Relaxed structures: amorphous SiO2/HfO2 with an oxide layer of 75% Sn and 25% B

Each slab has the added oxide between SiO2 below and HfO2 above. Learned potentials melted, quenched and relaxed it. DFT then relaxed only its middle, for up to 12 steps.

A slab (B2Hf24O111Si24Sn6), relaxed in r2SCAN:
167
Lattice="10.5 0 0 0 10.5 0 0 0 29" pbc="T T F"
O 1.223 1.496 5.231
O 0.797 4.043 5.223
O 8.543 4.627 5.199
O 10.306 6.548 5.222
O 3.434 2.932 5.515
O 5.775 4.204 5.46
O 0.224 9.252 5.559
Si 10.056 5 5.704
Si 1.808 2.898 5.84
Si 1.114 0.074 6.012
Si 7.151 4.893 6.024
O 6.842 6.506 6.056
O 2.092 7.518 6.052
Si 0.482 7.724 6.104
O 2.669 10.062 6.065
Si 4.738 3.371 6.418
O 4.549 8.046 6.362
Si 3.081 8.616 6.699
Si 5.918 7.465 6.993
O 5.706 2.26 7.188
O 10.038 4.964 7.335
O 0.391 0.531 7.38
O 1.788 3.089 7.477
O 7.397 4.171 7.47
O 6.677 8.809 7.474
O 8.363 1.619 7.565
O 4.088 4.281 7.614
O 0.072 7.45 7.679
Si 7.131 2.637 7.955
Si 9.507 0.617 8.188
Si 2.647 4.184 8.35
O 1.87 5.605 8.339
O 5.611 6.534 8.285
O 2.691 8.867 8.265
O 8.942 9.605 8.292
Si 0.286 5.98 8.36
Si 7.537 9.067 8.82
O 6.83 2.621 9.524
O 9.918 1.458 9.58
O 3.05 3.329 9.692
Si 6.404 6.461 9.721
O 7.546 7.663 9.658
Si 2.79 9.551 9.705
O 6.812 10.233 9.697
O 2.481 0.655 9.769
O 10.117 6.001 9.809
O 4.346 9.343 10.093
O 7.106 5.08 10.193
Si 3.296 1.915 10.454
O 4.818 1.31 10.638
O 1.776 8.76 10.727
Si 5.503 10.335 10.655
Si 7.155 3.569 10.789
O 5.306 6.76 10.846
Si 10.024 2.457 10.871
O 0.463 3.833 10.903
O 8.633 3.156 11.242
Si 0.17 5.41 11.215
O 1.579 6.193 11.503
O 2.77 2.258 11.936
Si 1.991 7.696 11.943
O 0.063 1.583 12.088
O 6.276 3.262 12.097
O 5.905 9.721 12.114
O 9.621 5.844 12.392
Sn 5.561 7.805 12.447
O 3.55 7.975 12.396
B 0.098 0.6 13.016
O 7.15 6.834 13.095
O 9.463 10.416 13.325
O 1.398 7.974 13.442
Si 8.727 6.688 13.457
Sn 2.949 1.336 13.605
O 1.258 0.319 13.678
Si 6.24 2.952 13.714
O 9.272 8.145 13.782
O 4.907 1.971 13.932
B 9.346 9.411 14.267
O 7.433 2.025 14.366
O 6.023 4.422 14.369
O 4.918 7.351 14.398
Sn 3.099 8.359 14.416
O 3.793 10.193 14.508
O 8.509 5.838 14.83
Hf 6.314 6.127 15.355
O 2.784 2.077 15.45
O 1.087 4.998 15.531
O 9.256 9.789 15.578
Hf 4.831 1.117 15.916
Hf 8.482 1.707 16.122
O 10.249 2.775 16.064
O 7.939 3.656 16.205
O 7.08 7.823 16.247
O 6.422 10.451 16.208
Hf 9.534 4.901 16.314
O 2.69 7.98 16.291
O 5.488 2.729 16.575
Hf 1.688 3.266 16.57
O 10.366 7.095 16.653
Sn 1.684 6.33 17.031
O 5.493 5.478 17.085
Si 6.522 9.069 17.105
O 2.997 4.744 17.305
Sn 9.65 8.86 17.466
O 3.919 0.504 17.665
O 9.642 0.509 17.74
Hf 6.603 3.872 17.789
O 8.15 5.387 17.763
O 5.115 8.678 17.821
O 0.458 4.727 17.896
O 7.583 2.039 18.017
O 1.129 9.429 18.014
Hf 3.156 9.015 18.175
O 7.685 9.473 18.198
O 1.702 2.312 18.438
O 2.925 7.032 18.657
Hf 4.117 5.276 18.943
O 4.862 3.236 19.038
O 9.378 7.706 19.118
Hf 0.72 0.613 19.219
Hf 8.127 0.733 19.395
Hf 4.413 1.334 19.479
Sn 8.155 6.284 19.531
Hf 0.624 3.772 19.624
O 9.888 2.196 19.669
O 6.29 5.283 19.71
O 6.085 0.393 19.862
O 2.761 10.394 19.855
O 2.555 4.589 20.002
O 9.547 4.927 20.086
O 9.682 10.137 20.08
O 0.873 1.085 21.625
O 4.38 1.082 21.62
O 7.885 1.082 21.62
O 0.883 6.337 21.634
O 4.389 6.337 21.626
O 7.884 6.335 21.629
O 0.881 3.811 21.823
O 4.384 3.808 21.811
O 7.883 3.807 21.82
O 0.879 9.057 21.826
O 4.38 9.057 21.819
O 7.883 9.054 21.822
Hf 2.634 4.927 22.11
Hf 6.134 4.926 22.108
Hf 9.631 4.927 22.116
Hf 2.63 10.174 22.109
Hf 6.132 10.171 22.103
Hf 9.629 10.174 22.11
Hf 0.879 2.339 23.21
Hf 4.382 2.339 23.202
Hf 7.88 2.334 23.206
Hf 0.881 7.59 23.219
Hf 4.382 7.588 23.212
Hf 7.881 7.587 23.216
O 2.629 1.047 23.576
O 6.132 1.043 23.572
O 9.627 1.044 23.583
O 2.635 3.487 23.632
O 6.128 3.485 23.633
O 9.629 3.486 23.64
O 2.64 6.295 23.584
O 6.133 6.293 23.585
O 9.63 6.295 23.591
O 2.631 8.739 23.64
O 6.131 8.736 23.636
O 9.629 8.738 23.644

A slab (B2Hf24O111Si24Sn6), relaxed in r2SCAN:
167
Lattice="10.5 0 0 0 10.5 0 0 0 29" pbc="T T F"
O 5.078 5.465 5.208
O 4.267 8.167 5.154
O 4.216 2.88 5.283
O 3.462 0.288 5.397
O 9.48 2.924 5.595
O 6.843 3.628 5.647
O 1.594 2.156 5.677
Si 5.203 6.975 5.834
O 1.657 8.867 5.793
Si 5.261 3.991 5.908
O 6.788 7.422 5.936
Si 3.259 9.254 5.905
O 10.28 0.239 6.03
Si 3.172 1.799 5.954
O 8.656 5.58 6.117
Si 0.085 1.847 6.226
Si 8.335 3.964 6.222
O 9.494 8.159 6.166
Si 0.212 9.227 6.517
Si 8.275 7.118 6.598
O 4.516 6.729 7.273
O 4.916 3.97 7.52
O 3.715 9.208 7.475
O 3.427 1.845 7.565
O 0.013 2.103 7.827
O 8.313 3.641 7.802
O 0.502 9.185 8.135
O 8.092 7.309 8.218
Si 3.869 7.798 8.273
Si 4.4 2.756 8.493
Si 9.313 2.744 8.696
O 2.362 7.375 8.701
O 5.733 1.923 8.888
Si 1.025 8.082 9.185
O 10.352 7 9.429
O 8.289 1.737 9.477
Si 8.809 7.431 9.627
O 4.757 8.192 9.581
O 10.044 3.618 9.849
O 3.6 2.97 9.89
Si 6.821 2.056 10.089
O 8.602 8.946 10.258
O 1.411 8.792 10.531
O 2.325 0.72 10.902
O 8.009 6.739 10.889
O 6.816 3.486 10.952
O 6.368 0.925 11.174
Si 2.871 2.229 11.161
Si 4.811 8.262 11.207
Si 0.088 3.667 11.372
O 1.585 3.092 11.525
Si 7.884 8.257 11.58
Si 2.112 9.762 11.574
O 4.545 6.755 11.653
O 0.288 5.235 11.767
O 6.319 8.679 11.762
O 3.637 9.211 11.853
O 9.603 2.803 12.326
O 3.894 2.166 12.418
Si 6.533 3.896 12.519
Si 6.672 0.94 12.749
O 0.92 9.71 12.707
O 5.094 4.546 12.768
O 8.895 8.406 12.827
O 2.711 5.607 13.041
Si 4.296 5.942 13.02
O 8.182 0.478 13.054
Si 1.092 5.692 13.103
O 6.575 2.481 13.338
O 7.586 4.806 13.379
O 0.621 7.192 13.428
Si 10.397 8.628 13.415
O 5.574 0.232 13.763
Sn 9.181 1.901 14.024
O 0.589 4.549 14.165
Sn 3.899 1.571 14.265
O 4.888 6.725 14.29
O 2.506 0.271 14.454
B 8.061 4.64 14.664
O 10.251 9.226 14.915
O 8.651 3.507 15.096
O 6.916 8.508 15.238
O 0.074 1.686 15.511
O 2.974 2.919 15.529
O 7.923 5.67 15.562
Sn 6.425 10.374 15.638
O 7.973 1.103 15.655
O 2.083 6.226 15.69
Sn 6.18 6.782 15.819
Sn 1.216 10.259 15.792
Sn 1.47 4.268 15.853
O 4.892 1.318 16.029
O 2.41 8.62 16.414
O 5.283 5.216 16.631
B 2.196 7.257 16.552
Hf 9.116 2.055 17.155
O 10.426 4.091 17.173
O 5.897 9.701 17.43
O 10.462 10.288 17.419
O 2.376 0.436 17.499
Hf 3.656 2.106 17.551
O 2.42 3.911 17.703
O 7.574 7.262 17.69
O 10.128 7.263 17.689
O 4.768 7.433 17.737
Hf 8.883 5.563 17.845
O 7.964 3.638 17.852
O 2.321 6.86 17.895
O 8.127 0.408 18.07
Hf 3.945 5.444 18.122
Hf 8.981 8.968 18.093
Hf 3.881 9.302 18.166
O 4.816 3.43 18.439
O 4.562 0.772 18.753
O 10.349 2.033 18.871
Hf 1.037 0.302 19.191
Hf 6.434 0.192 19.271
Hf 1.038 3.76 19.257
Hf 6.532 3.853 19.315
Hf 0.926 7.17 19.327
Hf 6.225 7.358 19.288
O 10.315 5.419 19.401
O 5.214 5.613 19.61
O 7.716 5.574 19.629
O 10.325 9.016 19.585
O 2.37 9.098 19.592
O 2.274 2.032 19.675
O 7.66 8.946 19.717
O 5.093 8.984 19.745
O 7.184 2.026 19.839
O 2.365 5.429 19.813
O 1.195 0.265 21.4
O 6.445 0.262 21.401
O 1.195 3.763 21.402
O 6.443 3.764 21.402
O 1.195 7.264 21.4
O 6.446 7.26 21.4
O 3.723 0.264 21.601
O 8.975 0.261 21.6
O 3.723 3.767 21.601
O 8.973 3.759 21.601
O 3.724 7.265 21.599
O 8.974 7.262 21.598
Hf 2.613 2.015 21.885
Hf 7.862 2.01 21.886
Hf 2.612 5.516 21.886
Hf 7.863 5.511 21.885
Hf 2.612 9.013 21.885
Hf 7.863 9.012 21.885
Hf 5.198 0.263 22.988
Hf 10.451 0.26 22.988
Hf 5.198 3.764 22.989
Hf 10.449 3.759 22.988
Hf 5.2 7.262 22.987
Hf 10.448 7.26 22.987
O 1.246 2.011 23.358
O 4.053 2.016 23.413
O 6.493 2.012 23.357
O 9.305 2.009 23.413
O 1.247 5.514 23.359
O 4.055 5.516 23.412
O 6.497 5.515 23.36
O 9.306 5.51 23.41
O 1.246 9.012 23.358
O 4.054 9.013 23.412
O 6.495 9.015 23.357
O 9.305 9.01 23.412

A slab (B2Hf24O111Si24Sn6), relaxed in r2SCAN:
167
Lattice="10.5 0 0 0 10.5 0 0 0 29" pbc="T T F"
O 6.141 0.869 5.175
O 4.824 8.987 5.296
O 6.362 3.542 5.402
O 5.346 5.989 5.354
O 8.602 1.873 5.462
O 3.577 0.885 5.796
Si 7.016 2.098 5.802
Si 4.957 0.007 5.903
O 0.947 1.643 5.936
O 10.083 3.88 5.925
O 1.465 5.712 6.03
O 9.335 6.486 5.986
Si 5.143 7.518 5.963
Si 9.977 2.309 6.271
Si 5.979 4.816 6.332
O 6.708 7.78 6.444
Si 10.425 5.354 6.482
Si 2.174 0.802 6.616
O 1.809 9.721 6.588
O 3.753 7.246 6.826
Si 7.979 6.825 6.862
O 7.331 5.355 7.051
Si 2.366 6.455 7.181
O 6.782 2.084 7.415
O 5.356 10.391 7.501
O 5.014 4.557 7.612
O 1.222 7.476 7.726
O 9.706 1.882 7.818
Si 1.21 9.049 7.935
O 10.347 5.186 8.097
O 2.41 1.189 8.212
O 8.545 7.534 8.181
O 10.334 9.829 8.211
Si 6.513 0.741 8.272
O 2.702 5.34 8.307
O 7.905 10.429 8.291
Si 9.359 0.531 8.652
Si 4.13 4.897 8.928
O 2.097 9.423 9.283
Si 2.357 0.494 9.67
Si 0.03 4.984 9.697
O 6.062 1.011 9.796
O 4.794 6.068 9.77
Si 8.562 7.344 9.795
O 10.111 3.454 9.945
O 3.621 3.727 9.944
O 7.004 7.244 10.131
O 9.172 1.006 10.189
O 9.452 6.064 10.253
O 1.128 1.217 10.428
O 3.631 0.707 10.604
O 1.425 5.116 10.575
Si 10.277 2.054 10.703
O 9.04 8.558 10.809
Si 5.785 6.575 10.913
Si 5.129 1.046 11.129
Si 2.68 4.242 11.202
O 6.495 5.402 11.815
O 5.029 7.724 11.765
O 5.366 2.443 11.871
O 2.069 3.002 12.091
O 3.688 4.975 12.225
O 5.449 10.345 12.195
O 10.054 2.454 12.263
Si 8.777 8.533 12.424
Si 5.57 8.864 12.791
O 7.195 8.559 12.921
O 9.118 7.01 12.965
Si 0.806 3.081 13.1
Sn 5.201 3.965 13.095
O 9.622 9.754 13.097
O 0.726 4.672 13.517
Sn 7.557 6.008 13.587
O 7.357 3.996 13.775
O 5.634 5.802 14.059
O 4.879 8.61 14.243
O 8 1.819 14.286
O 0.709 2.069 14.399
O 2.603 6.592 14.407
B 8.215 3.155 14.489
Sn 9.428 0.527 14.587
O 4.271 2.954 14.556
Si 1.321 5.664 14.689
Sn 4.41 6.874 15.13
O 9.144 3.79 15.256
O 0.198 6.657 15.297
O 7.826 6.853 15.497
O 1.702 4.5 15.826
O 8.812 9.565 15.868
Sn 0.241 3.047 16.252
Sn 3.512 3.351 16.317
O 4.377 5.22 16.288
O 9.73 1.312 16.436
Hf 9.602 7.759 16.482
B 7.061 7.157 16.619
O 5.712 7.248 16.751
O 1.905 2.035 16.985
O 7.872 7.454 17.692
O 4.434 2.283 17.808
O 0.01 9.439 17.764
Hf 8.618 0.217 17.877
O 0.173 4.149 17.945
O 6.768 9.728 17.932
O 3.166 4.413 18.144
O 6.667 4.706 18.075
O 0.055 6.942 18.076
O 3.196 7.053 18.19
O 3.415 10.118 18.195
Hf 4.954 5.652 18.286
Hf 1.464 0.396 18.382
O 7.209 1.656 18.422
Hf 5.314 0.501 18.532
Hf 1.598 5.692 18.59
O 10.107 1.321 18.915
Hf 6.8 3.344 19.492
Hf 7.029 8.331 19.585
Hf 3.426 8.501 19.615
O 8.703 9.611 19.633
Hf 0.004 3.122 19.689
Hf 3.463 3.089 19.684
Hf 10.345 8.262 19.665
O 5.329 7.047 19.819
O 1.587 9.479 19.847
O 5.223 9.536 19.95
O 1.869 1.697 19.966
O 8.663 3.63 19.983
O 4.987 4.376 19.956
O 5.135 1.759 20.144
O 1.667 4.308 20.087
O 1.585 6.974 20.164
O 8.662 7.121 20.186
O 3.426 2.881 21.774
O 6.934 2.878 21.773
O 10.433 2.878 21.776
O 3.426 8.13 21.77
O 6.934 8.128 21.768
O 10.431 8.128 21.771
O 3.434 0.355 21.965
O 6.936 0.353 21.966
O 10.436 0.352 21.965
O 3.434 5.604 21.965
O 6.936 5.602 21.96
O 10.437 5.6 21.966
Hf 1.684 1.472 22.258
Hf 5.186 1.47 22.257
Hf 8.686 1.47 22.258
Hf 1.684 6.721 22.257
Hf 5.186 6.72 22.252
Hf 8.687 6.719 22.253
Hf 3.434 4.138 23.357
Hf 6.936 4.136 23.353
Hf 10.436 4.135 23.36
Hf 3.434 9.387 23.355
Hf 6.935 9.383 23.353
Hf 10.434 9.383 23.355
O 1.684 2.845 23.73
O 5.184 2.846 23.725
O 8.685 2.843 23.728
O 1.682 8.095 23.726
O 5.185 8.094 23.72
O 8.684 8.091 23.723
O 1.686 0.036 23.784
O 5.185 0.034 23.783
O 8.686 0.033 23.785
O 1.687 5.287 23.787
O 5.188 5.286 23.78
O 8.684 5.285 23.782

A slab (B2Hf24O111Si24Sn6), relaxed in r2SCAN:
167
Lattice="10.5 0 0 0 10.5 0 0 0 29" pbc="T T F"
O 1.266 4.502 5.138
O 0.423 7.21 5.246
O 9.204 5.132 5.315
O 2.024 1.841 5.463
O 6.231 4.824 5.503
O 1.295 9.807 5.531
O 7.524 7.031 5.572
Si 0.225 5.643 5.702
O 9.134 9.117 5.686
O 6.347 9.361 5.653
O 3.734 3.728 5.847
Si 7.704 5.474 5.909
Si 2.143 3.384 5.967
Si 0.193 8.676 5.971
Si 7.675 8.526 6.133
O 3.873 10.435 6.055
Si 2.305 0.413 6.197
Si 4.957 4.532 6.531
Si 5.14 9.681 6.728
O 4.251 5.845 7.17
O 0.579 5.734 7.296
O 1.551 3.405 7.509
O 7.866 5.01 7.458
O 4.654 8.32 7.467
O 0.396 8.59 7.563
O 5.615 3.677 7.748
O 2.048 0.667 7.78
O 7.579 8.41 7.758
O 5.914 10.472 7.93
O 7.849 2.363 8.197
Si 7.139 3.821 8.277
Si 4.088 7.032 8.257
Si 1.022 4.642 8.421
O 2.556 7.418 8.607
Si 7.001 9.549 8.753
Si 1.189 8.236 8.911
O 10.16 4.159 9.148
O 8.181 0.054 9.332
Si 2.176 0.5 9.393
Si 7.851 1.608 9.643
O 2.148 4.884 9.578
O 4.839 6.553 9.569
O 3.744 0.668 9.822
O 7.462 4.393 9.778
O 0.191 7.271 9.8
O 1.603 9.536 9.752
O 6.3 1.667 10.106
O 6.389 8.84 10.069
O 4.111 3.18 10.225
O 1.239 1.503 10.292
Si 9.004 4.107 10.273
Si 4.764 1.727 10.534
O 8.84 2.482 10.64
Si 2.994 4.197 10.796
Si 9.843 6.918 11.145
Si 4.629 6.646 11.163
O 8.505 7.814 11.229
O 9.431 5.323 11.28
Si 6.958 8.182 11.452
O 3.789 5.339 11.636
O 3.777 7.958 11.603
O 2.012 3.408 11.824
O 6.128 6.804 11.759
Si 1.398 1.897 11.875
O 4.884 1.462 12.129
O 0.257 7.397 12.37
O 2.409 0.77 12.484
O 6.601 9.247 12.631
O 0.192 1.939 12.943
Si 3.821 1.034 13.246
B 1.052 7.169 13.435
Sn 3.683 8.39 13.497
O 9.126 10.474 13.679
O 8.345 2.465 13.914
O 1.068 5.926 14.009
O 1.815 8.185 13.958
O 4.272 10.168 13.999
Si 9.616 1.454 14.055
O 3.594 2.313 14.21
Sn 7.436 9.758 14.326
O 4.694 6.992 14.394
O 8.155 7.966 14.613
O 5.907 3.974 14.87
B 2.685 2.239 15.254
O 1.804 3.285 15.393
Sn 7.704 3.468 15.417
O 9.12 4.892 15.485
Hf 4.889 5.473 15.57
O 10.032 1.489 15.66
Hf 0.952 5.005 15.676
O 6.724 0.394 15.762
O 2.754 1.149 16.051
Sn 8.477 6.79 16.07
O 2.872 5.765 16.201
O 6.553 6.171 16.376
O 10.412 6.754 16.653
O 7.69 2.742 17.264
Hf 10.184 1.028 17.591
Hf 6.469 0.955 17.701
O 4.742 2.172 17.731
O 7.883 7.846 17.731
O 4.824 4.878 17.814
O 1.119 10.098 17.798
O 1.37 2.112 17.943
O 1.156 4.757 17.907
O 4.81 10.145 17.854
O 8.374 0.085 17.979
Hf 3.085 0.942 17.971
O 8.374 5.333 18.238
Sn 3.043 5.964 18.184
O 4.514 7.329 18.427
Hf 6.461 6.346 18.465
Sn 10.277 6.193 18.576
O 1.662 7.215 18.843
O 9.807 2.439 19.146
Hf 8.184 3.583 19.348
Hf 4.811 3.402 19.379
Hf 8.232 9.07 19.385
O 6.582 2.369 19.49
Hf 1.259 3.364 19.466
Hf 1.092 9.045 19.487
Hf 4.9 9.004 19.488
O 9.853 7.803 19.602
O 3.095 2.283 19.671
O 6.579 7.774 19.842
O 2.996 9.925 19.82
O 6.502 10.269 19.831
O 3.016 4.837 19.858
O 6.428 4.895 19.916
O 10.128 4.811 20.014
O 10.006 10.24 19.967
O 1.26 3.739 21.583
O 4.763 3.731 21.586
O 8.26 3.734 21.583
O 1.255 8.985 21.582
O 4.761 8.982 21.588
O 8.251 8.985 21.586
O 1.26 1.009 21.784
O 4.761 1.006 21.791
O 8.258 1.01 21.787
O 1.258 6.261 21.768
O 4.757 6.255 21.776
O 8.255 6.259 21.772
Hf 3.006 5.142 22.066
Hf 6.507 5.14 22.066
Hf 10.007 5.144 22.061
Hf 3.008 10.395 22.078
Hf 6.509 10.392 22.079
Hf 10.007 10.395 22.072
Hf 1.26 2.481 23.168
Hf 4.762 2.477 23.173
Hf 8.262 2.48 23.171
Hf 1.256 7.725 23.162
Hf 4.758 7.723 23.166
Hf 8.256 7.724 23.165
O 3.007 3.768 23.538
O 6.512 3.768 23.541
O 10.009 3.77 23.534
O 3.003 9.013 23.54
O 6.506 9.012 23.546
O 10.003 9.014 23.537
O 3.009 1.329 23.605
O 6.511 1.327 23.607
O 10.011 1.329 23.599
O 3.005 6.573 23.592
O 6.507 6.571 23.593
O 10.008 6.574 23.588

A slab (B2Hf24O111Si24Sn6), relaxed in r2SCAN:
167
Lattice="10.5 0 0 0 10.5 0 0 0 29" pbc="T T F"
O 4.432 2.27 5.115
O 1.666 3.479 5.232
O 6.175 0.134 5.401
O 7.003 2.709 5.533
O 9.395 3.806 5.46
Si 5.783 1.675 5.842
Si 3.135 2.977 5.848
O 8.606 9.774 5.784
O 7.207 5.324 6.075
O 6.801 7.912 6.057
O 0.163 8.031 6.107
Si 0.353 3.848 6.184
Si 7.929 3.869 6.186
Si 7.053 9.508 6.227
O 0.58 0.2 6.341
O 3.737 4.37 6.413
Si 10.016 9.482 6.524
O 2.503 6.864 6.56
O 0.433 5.36 6.8
O 2.725 1.775 6.854
Si 6.63 6.561 6.962
Si 0.928 6.899 7.013
Si 3.577 5.791 7.159
Si 1.262 1.297 7.344
O 0.365 2.667 7.33
O 5.041 6.431 7.251
O 5.627 1.62 7.477
O 8.175 3.65 7.772
O 6.676 9.743 7.8
O 9.646 9.429 8.092
O 7.392 6.573 8.407
Si 6.426 0.661 8.534
O 2.892 5.455 8.591
O 0.65 7.372 8.569
O 1.536 0.612 8.772
O 7.923 1.244 8.797
Si 8.068 2.841 9.18
Si 10.118 8.396 9.262
O 5.715 0.623 9.979
O 9.392 3.344 9.988
Si 7.432 7.106 9.957
O 6.71 3.039 10.125
Si 3.213 5.877 10.114
O 8.915 7.738 10.075
Si 1.049 0.132 10.233
O 6.328 8.269 10.309
O 0.538 9.124 10.352
O 1.655 3.007 10.502
O 4.045 7.208 10.468
O 10.318 1.08 10.597
O 3.996 4.548 10.605
Si 0.058 2.647 10.877
Si 5.817 1.929 10.973
O 1.85 5.86 11.006
O 7.3 5.885 11.023
O 4.223 2.194 11.242
Si 3.102 3.329 11.207
O 2.212 0.261 11.303
Si 5.072 8.145 11.355
O 4.262 9.427 11.95
O 6.494 1.714 12.407
O 10.37 2.805 12.44
Si 2.025 5.479 12.576
Si 2.979 10.228 12.602
O 2.687 3.931 12.705
O 5.758 7.535 12.705
Sn 6.948 5.845 12.975
O 3.059 6.542 13.21
O 0.617 5.558 13.306
O 2.095 9.01 13.397
O 3.013 0.926 13.628
O 8.114 4.432 13.778
Sn 9.98 4.001 13.891
Si 6.242 1.423 14.021
Si 2.852 7.773 14.243
O 5.996 10.315 14.155
O 7.882 7.103 14.303
O 5.736 5.333 14.423
O 5.086 2.425 14.575
O 8.8 9.518 14.717
Sn 3.098 2.572 14.772
Hf 6.22 8.48 14.791
Sn 0.123 8.739 14.797
O 7.626 1.692 14.88
O 4.187 8.193 14.947
O 1.05 3.335 14.971
O 1.538 7.32 15.201
O 3.254 4.665 15.427
O 9.907 5.253 15.643
Sn 1.386 5.208 15.895
O 1.016 10.058 15.935
Hf 7.96 5.789 16.008
Sn 8.107 0.279 16.202
O 6.262 6.98 16.299
Hf 5.039 5.19 16.358
O 2.808 2.136 16.616
O 6.782 9.351 16.581
O 6.883 4.266 16.727
B 0.502 10.346 17.159
O 9.647 10.243 17.444
O 1.627 5.66 17.684
O 7.948 1.495 17.778
O 8.317 6.533 17.784
O 4.656 3.849 17.908
O 4.811 6.369 18.029
O 1.356 0.25 18.125
O 5.019 1.477 18.228
Hf 6.51 2.835 18.334
Hf 6.197 7.975 18.263
Hf 2.968 2.512 18.529
O 0.984 3.045 18.644
O 4.619 9.047 18.748
O 9.288 3.897 19.051
B 10.283 2.953 19.227
O 1.682 8.03 19.163
O 7.057 9.574 19.33
Hf 8.613 0.306 19.548
Hf 8.399 5.593 19.613
Hf 1.598 6.06 19.567
Hf 5.198 0.155 19.661
O 6.637 4.318 19.669
Hf 4.757 5.267 19.685
O 3.048 4.215 19.759
Hf 1.494 9.805 19.86
O 3.182 1.044 20.025
O 6.674 6.872 20.019
O 10.098 9.615 20.049
O 6.815 1.559 20.123
O 9.999 1.849 20.051
O 10.167 6.464 20.138
O 3.39 6.732 20.256
O 1.473 0.318 21.777
O 4.974 0.322 21.777
O 8.481 0.318 21.778
O 1.472 5.568 21.778
O 4.971 5.571 21.776
O 8.48 5.569 21.778
O 1.472 2.846 21.973
O 4.969 2.849 21.97
O 8.47 2.846 21.975
O 1.469 8.096 21.977
O 4.969 8.098 21.973
O 8.466 8.095 21.976
Hf 3.22 1.735 22.26
Hf 6.719 1.736 22.262
Hf 10.221 1.733 22.261
Hf 3.218 6.986 22.262
Hf 6.717 6.985 22.264
Hf 10.218 6.983 22.264
Hf 1.472 4.32 23.362
Hf 4.97 4.321 23.361
Hf 8.473 4.32 23.362
Hf 1.47 9.57 23.363
Hf 4.97 9.571 23.362
Hf 8.47 9.569 23.362
O 3.219 0.365 23.733
O 6.722 0.365 23.732
O 10.222 0.363 23.735
O 3.22 5.616 23.735
O 6.721 5.614 23.732
O 10.222 5.614 23.737
O 3.222 3.174 23.787
O 6.718 3.175 23.786
O 10.222 3.174 23.785
O 3.22 8.425 23.788
O 6.716 8.424 23.79
O 10.217 8.423 23.787
